Relaxed point defects in SbAs3Se6 (P21/m)

Each is one defect in a periodic cell, named by the atoms that it adds and removes. Nearby atoms may have rearranged, and its site needn't be the most stable one. Unless it was free, the lattice is the bulk crystal's, which may come from another functional.

One interstitial Sb atom (As18Sb7Se36, charge +3), loosely relaxed in r2SCAN+rVV10:
61
Lattice="0 -11.426 0 -11.6417 0 0.0187 3.5917 0 -11.5815" pbc="T T T"
As -0.952 -8.544 -11.005
As -0.949 -4.772 -11.003
As -0.973 -0.947 -11.004
Se -3.406 -8.543 -10.361
Se -3.4 -4.771 -10.373
Se -3.446 -0.95 -10.357
As 1.886 -10.456 -10.06
As 1.88 -2.875 -10.049
As 2.004 -6.664 -9.947
Sb -7.483 -0.913 -9.24
Se -0.291 -10.457 -9.115
Se -0.259 -6.656 -9.134
Se -0.307 -2.872 -9.117
Se -6.071 -6.694 -8.107
Se -6.073 -2.875 -8.085
Se -6.101 -10.459 -8.035
Se -9.082 -8.655 -7.27
Se -9.047 -4.792 -7.269
As -4.422 -8.419 -7.157
As -4.441 -4.938 -7.182
Se -9.121 -1.025 -7.152
As -4.364 -0.973 -7.165
Se -2.616 -6.681 -6.576
Se -2.547 -10.457 -6.501
Se -2.565 -2.884 -6.515
Sb -7.738 -6.729 -5.965
Sb -7.642 -2.971 -5.851
Sb -7.711 -10.488 -5.821
Sb 0.066 -8.523 -5.698
Sb 0.08 -4.726 -5.693
Sb -0.351 -0.905 -5.604
Se -5.431 -8.574 -4.978
Se -5.44 -4.795 -5.002
Se -5.351 -0.962 -4.955
Se 1.216 -2.777 -4.367
Se 1.162 -10.469 -4.337
Se 1.297 -6.63 -4.288
As -3.42 -2.876 -4.251
As -3.424 -10.406 -4.241
As -3.238 -6.642 -4.167
Se -1.748 -8.525 -3.522
Se -1.734 -4.792 -3.522
Se -1.839 -0.968 -3.445
Se -7.901 -8.564 -2.482
Se -7.862 -4.737 -2.501
Se -7.88 -0.931 -2.473
As -10.164 -4.76 -1.778
As -10.183 -8.502 -1.719
As -10.187 -0.935 -1.728
Se -4.847 -10.475 -1.228
Se -4.817 -6.661 -1.25
Se -4.838 -2.823 -1.241
As -7.311 -10.466 -0.592
As -7.305 -6.654 -0.61
As -7.299 -2.847 -0.615
Se -10.081 -10.471 -0.077
Se -10.05 -6.622 -0.082
Se -10.074 -2.858 -0.116
Se -1.904 -0.958 -0.126
Se -1.78 -8.543 -0.05
Se -1.764 -4.794 -0.038

One interstitial Sb atom (As18Sb7Se36, charge +1), loosely relaxed in r2SCAN+rVV10:
61
Lattice="0 -11.426 0 -11.6417 0 0.0187 3.5917 0 -11.5815" pbc="T T T"
Se 1.835 -8.604 -11.517
Se 1.895 -4.822 -11.488
Se 1.67 -0.983 -11.513
Se -6.308 -3.931 -10.961
As -0.754 -1.004 -10.965
As -0.85 -8.601 -10.881
As -0.812 -4.846 -10.814
Sb -6.338 -1.372 -10.693
Se -3.347 -8.588 -10.323
Se -3.222 -4.784 -10.257
Se -3.736 -0.946 -10.302
As 2.032 -10.47 -9.85
As 2.089 -6.743 -9.877
As 2.096 -3.044 -9.767
Se -0.193 -10.465 -8.993
Se -0.202 -6.692 -9.038
Se -0.181 -2.963 -9.019
Se -6.09 -6.595 -8.258
Se -6.137 -10.408 -8.158
Se -6.149 -2.82 -7.956
Se -9.125 -8.574 -7.374
Se -9.156 -4.722 -7.379
As -4.546 -8.53 -7.332
As -4.519 -4.72 -7.259
Se -9.12 -0.964 -7.309
As -4.584 -0.888 -7.213
Se -2.591 -10.395 -6.553
Se -2.584 -2.782 -6.556
Se -2.592 -6.609 -6.546
Sb -7.651 -6.678 -6.135
Sb -7.733 -10.465 -6.013
Sb -7.889 -2.865 -5.896
Sb -0.12 -0.855 -5.762
Sb -0.133 -8.453 -5.702
Sb -0.213 -4.634 -5.699
Se -5.499 -8.488 -5.123
Se -5.442 -4.73 -5.029
Se -5.494 -0.862 -4.978
Se 1.177 -10.383 -4.452
Se 1.199 -6.508 -4.451
Se 1.105 -2.753 -4.364
As -3.33 -10.377 -4.276
As -3.399 -6.57 -4.29
As -3.386 -2.74 -4.298
Se -1.752 -8.489 -3.5
Se -1.82 -4.686 -3.5
Se -1.788 -0.854 -3.538
Se -7.548 -8.501 -2.513
Se -7.789 -4.762 -2.454
Se -7.787 -0.942 -2.456
As -9.982 -8.437 -2.185
As -10.09 -0.781 -1.764
As -10.117 -4.784 -1.674
Se -4.768 -10.534 -1.127
Se -4.732 -6.707 -1.141
Se -4.765 -2.857 -1.142
As -7.239 -10.413 -0.63
As -7.18 -2.99 -0.611
As -7.157 -6.711 -0.548
Se -10.152 -10.137 -0.437
Se -10.139 -6.849 -0.367

One interstitial Sb atom (As18Sb7Se36, charge +2, atomic moments summing to 0.6 μB), loosely relaxed in r2SCAN+rVV10:
61
Lattice="0 -11.426 0 -11.6417 0 0.0187 3.5917 0 -11.5815" pbc="T T T"
As -0.886 -8.492 -11.016
As -0.966 -4.743 -10.995
As -0.957 -0.921 -11.021
As 1.994 -10.488 -10.325
Se -3.366 -8.536 -10.322
Se -3.402 -4.74 -10.329
Se -3.4 -0.919 -10.327
As 1.894 -2.832 -10.098
As 2.011 -6.61 -9.97
Sb -7.64 -0.79 -9.267
Se -0.104 -10.471 -9.181
Se -0.268 -6.634 -9.132
Se -0.297 -2.824 -9.14
Se -6.079 -6.7 -8.089
Se -6.113 -10.492 -7.992
Se -6.099 -2.951 -8.035
Se -9.076 -8.695 -7.274
As -4.412 -8.405 -7.154
As -4.499 -4.885 -7.2
Se -9.048 -4.811 -7.23
As -4.442 -1.041 -7.189
Se -9.083 -1.08 -7.066
Se -2.515 -10.501 -6.555
Se -2.586 -6.718 -6.554
Se -2.542 -2.924 -6.527
Sb -7.773 -6.775 -5.959
Sb -7.721 -10.51 -5.768
Sb -7.605 -3.017 -5.783
Sb 0.024 -8.548 -5.689
Sb 0.075 -4.736 -5.671
Sb -0.34 -0.918 -5.642
Se -5.401 -8.596 -4.965
Se -5.376 -1.013 -4.956
Se -5.375 -4.842 -4.949
Se 1.159 -10.488 -4.33
As -3.386 -10.436 -4.297
Se 1.281 -6.659 -4.27
As -3.399 -2.937 -4.267
Se 1.21 -2.8 -4.336
As -3.263 -6.676 -4.189
Se -1.737 -8.606 -3.532
Se -1.731 -4.84 -3.515
Se -1.813 -0.993 -3.488
Se -7.874 -4.728 -2.454
Se -7.929 -8.537 -2.429
Se -7.898 -0.92 -2.444
As -10.185 -4.728 -1.751
As -10.228 -8.47 -1.685
As -10.205 -0.932 -1.697
Se -4.857 -10.435 -1.258
Se -4.874 -2.821 -1.259
Se -4.868 -6.628 -1.243
As -7.287 -10.428 -0.557
As -7.321 -6.644 -0.559
As -7.311 -2.819 -0.595
Se -1.816 -8.211 -0.201
Se -1.898 -1.064 -0.248
Se -10.105 -10.464 -0.051
Se -10.081 -6.605 -0.054
Se -10.091 -2.848 -0.071
Se -1.766 -4.76 -0.037
